Relaxed structures from a DFT study of a regular Zn-O bond near the interface of amorphous SiO2 on amorphous InGaZnO4

They can include metastable forms and reference structures, such as a clean host or a free molecule. Learned potentials proposed many of the starting structures, and made any amorphous part.

A reaction's end (Ga20H3In20NO150Si35Zn20), relaxed in HSE06:
249
Lattice="11 0 0 0 11 0 0 0 26.3236" pbc="T T T"
Si 9.297 10.088 0.084
O 4.701 10.315 0.086
O 7.607 9.975 0.171
O 9.74 0.555 0.413
O 6.697 1.901 0.36
O 4.635 3.765 0.53
O 1.558 7.48 0.507
Zn 8.814 2.151 0.572
Zn 0.454 5.797 0.568
Ga 6.249 0.168 0.691
O 2.147 2.495 0.702
O 2.051 10.436 0.779
In 5.405 5.794 0.908
O 9.554 6.019 1.017
O 6.705 7.416 1.092
O 9.996 9.045 1.136
Zn 2.985 3.88 1.949
In 8.665 7.588 1.898
Ga 0.908 8.749 1.876
In 1.852 1.011 2.167
O 9.035 3.222 2.159
O 1.046 4.735 2.179
O 6.035 10.833 2.456
O 4.298 5.419 2.643
Zn 4.569 9.436 2.632
Ga 10.668 3.624 2.844
O 2.656 8.49 2.807
O 10.927 7.507 3.068
O 0.705 10.285 3.1
O 5.985 2.869 3.162
O 0.432 2.032 3.316
O 3.464 10.962 3.284
O 3.122 2.552 3.413
Zn 7.84 2.498 3.454
O 8.166 8.597 3.637
Zn 3.631 7.022 3.688
Ga 5.537 4.534 3.768
Zn 7.368 10.331 3.848
O 7.002 5.639 3.878
Zn 0.77 5.928 3.877
In 4.986 1.239 3.956
O 5.11 8.248 4.133
Ga 2.204 9.876 4.128
O 8.539 0.855 4.238
O 10.323 4.55 4.466
In 10.621 0.624 4.642
Zn 6.81 7.44 4.764
In 9.947 8.197 4.78
O 2.397 6.172 4.907
Ga 2.527 2.236 5.137
O 6.08 10.929 5.214
In 8.386 4.982 5.344
O 1.745 0.581 5.367
O 4.752 4.627 5.429
O 7.275 3.199 5.575
O 2.659 9.031 5.662
O 10.678 9.83 5.707
O 8.574 6.991 5.793
O 4.237 1.945 5.88
Zn 4.976 9.363 5.859
O 0.199 7.01 6.09
O 1.822 3.605 6.183
Ga 3.119 4.983 6.236
O 10.103 1.88 6.285
Zn 10.837 3.682 6.298
In 7.921 1.293 6.352
Ga 1.913 7.545 6.471
Ga 5.606 3.521 6.695
O 6.161 7.963 6.769
O 8.198 10.426 7.183
In 1.968 10.498 7.217
O 9.409 4.809 7.254
O 3.143 6.445 7.374
Ga 10.025 6.622 7.497
O 4.202 10.179 7.504
Ga 4.47 0.994 7.601
O 6.099 1.856 7.59
Zn 10.029 9.813 7.559
O 6.482 4.913 7.698
Ga 7.496 8.804 7.727
O 3.934 3.93 7.863
Zn 5.302 6.636 7.973
O 1.586 8.604 8.127
O 2.714 1.289 8.155
O 9.184 8.111 8.217
Zn 10.35 1.672 8.307
O 8.453 2.243 8.404
O 0.291 10.981 8.41
Ga 2.386 3.047 8.485
Ga 7.915 4.055 8.598
O 0.548 3.256 8.733
O 0.4 6.133 8.745
Ga 6.738 1.546 9.4
In 2.286 7.002 9.39
O 4.381 7.614 9.424
O 6.799 9.243 9.368
O 4.994 0.72 9.642
In 4.717 9.609 9.61
Ga 10.783 4.681 9.67
Zn 4.883 4.197 9.771
O 8.944 4.912 9.89
O 6.631 3.325 9.974
Zn 0.874 9.635 9.959
O 3.16 3.03 10.242
O 3.465 5.58 10.515
O 6.271 6.005 10.592
O 2.806 10.102 10.617
O 10.216 10.339 10.749
O 7.636 0.768 10.785
In 8.234 9.765 10.766
In 3.131 1.092 10.881
O 1.353 7.995 11.092
Ga 7.963 5.882 11.181
O 0.579 4.928 11.305
Ga 4.761 6.695 11.313
O 9.8 2.493 11.505
Zn 2.453 4.273 11.54
Ga 10.549 0.829 11.808
O 9.122 7.132 11.76
O 1.276 1.479 11.939
In 7.8 2.53 11.934
O 4.539 8.391 12.027
O 7.252 9.01 12.324
In 0.147 6.826 12.382
O 5.801 2.521 12.49
O 7.713 4.619 12.635
Zn 10.921 3.68 12.678
In 2.624 8.911 12.711
O 3.683 0.986 12.919
O 4.455 5.539 13.05
H 8.489 4.799 13.195
O 9.935 10.931 13.35
O 2.15 6.862 13.41
Ga 5.731 9.008 13.387
O 6.06 0.016 13.502
Si 5.163 1.361 13.506
O 2.302 4.16 13.459
Zn 8.519 8.031 13.489
O 10.243 5.329 13.651
O 10.592 8.364 13.748
O 1.427 10.269 13.81
Si 3.017 5.573 13.892
In 1.894 1.55 13.997
In 5.66 4.053 14.028
Zn 7.948 0.033 14.124
O 8.29 1.966 14.109
O 10.936 2.482 14.177
O 6.33 7.393 14.223
Si 10.879 9.88 14.184
O 4.167 9.323 14.492
O 5.001 2.248 14.825
Si 9.557 2.453 15.029
N 8.084 9.298 14.96
Si 9.763 5.391 15.196
O 8.579 6.504 15.271
O 6.422 5.062 15.533
O 3.404 5.628 15.467
Si 6.925 6.563 15.467
H 7.233 9.146 15.482
O 9.181 3.938 15.556
H 8.796 9.141 15.651
O 10.525 10.128 15.769
O 2.169 1.984 15.921
Si 4.221 9.756 16.061
O 10.994 5.747 16.158
O 9.839 1.56 16.339
O 5.604 10.583 16.338
O 2.913 10.576 16.51
Si 9.683 0.04 16.833
O 6.643 7.288 16.899
O 4.392 3.79 17.035
Si 3.571 5.161 17.012
O 4.293 8.485 17.038
O 8.085 10.876 17.016
Si 2.602 1.052 17.132
Si 6.585 0.288 17.419
O 6.397 1.896 17.409
O 2.077 5.014 17.632
Si 0.55 5.538 17.647
Si 5.314 7.507 17.798
Si 5.032 2.618 17.917
O 4.443 6.158 17.949
O 3.918 1.465 17.982
O 1.471 1.054 18.283
O 0.488 7.009 18.326
O 10.292 10.684 18.273
O 10.608 4.519 18.482
O 6.312 10.731 18.908
Si 0.164 0.735 19.13
O 5.828 8.14 19.211
O 10.201 2.022 19.321
O 5.375 3.195 19.39
O 2.55 8.074 19.641
Si 10.396 3.552 19.758
Si 1.076 7.413 19.757
Si 5.823 9.607 19.933
O 3.164 4.195 20.434
O 4.294 9.871 20.39
O 0.128 8.486 20.506
O 0.553 0.106 20.554
O 1.224 6.075 20.64
O 0.714 3.539 20.683
Si 4.728 3.899 20.664
O 9.134 4.052 20.658
O 5.405 5.346 20.931
Si 3.304 8.729 20.919
Si 1.78 4.645 21.107
O 6.68 9.7 21.293
Si 0.66 9.744 21.392
O 4.049 7.554 21.746
O 2.184 9.433 21.843
O 4.928 2.981 21.978
Si 5.063 6.367 22.127
Si 8.813 3.949 22.237
O 7.511 3.043 22.501
O 6.476 7.004 22.52
O 1.938 4.741 22.701
O 10.811 9.89 22.732
O 6.057 0.825 22.825
O 8.927 8.052 22.813
Si 6.724 10.354 22.786
O 8.552 5.416 22.917
Si 6.083 2.421 22.953
O 10.134 3.406 22.99
O 8.305 10.604 23.08
Si 7.908 6.876 23.206
O 4.408 5.513 23.364
Si 9.421 9.494 23.394
Si 2.942 5.038 23.908
O 6.065 9.411 23.897
O 5.749 2.87 24.476
Si 10.548 3.444 24.557
O 0.711 2.356 24.809
O 2.958 3.663 24.772
O 2.4 6.319 24.75
O 7.681 6.914 24.82
O 9.662 9.429 24.977
O 2.951 0.902 25.098
O 2.828 9.07 25.07
O 10.88 4.933 25.152
O 9.12 3.183 25.315
Si 2.22 2.349 25.409
In 6.245 8.417 25.626
In 8.709 5.259 25.675
Si 2.768 7.569 25.714
Si 3.121 10.467 25.884
Si 5.926 3.216 26.043
O 4.325 7.295 26.197
O 6.853 4.554 26.258
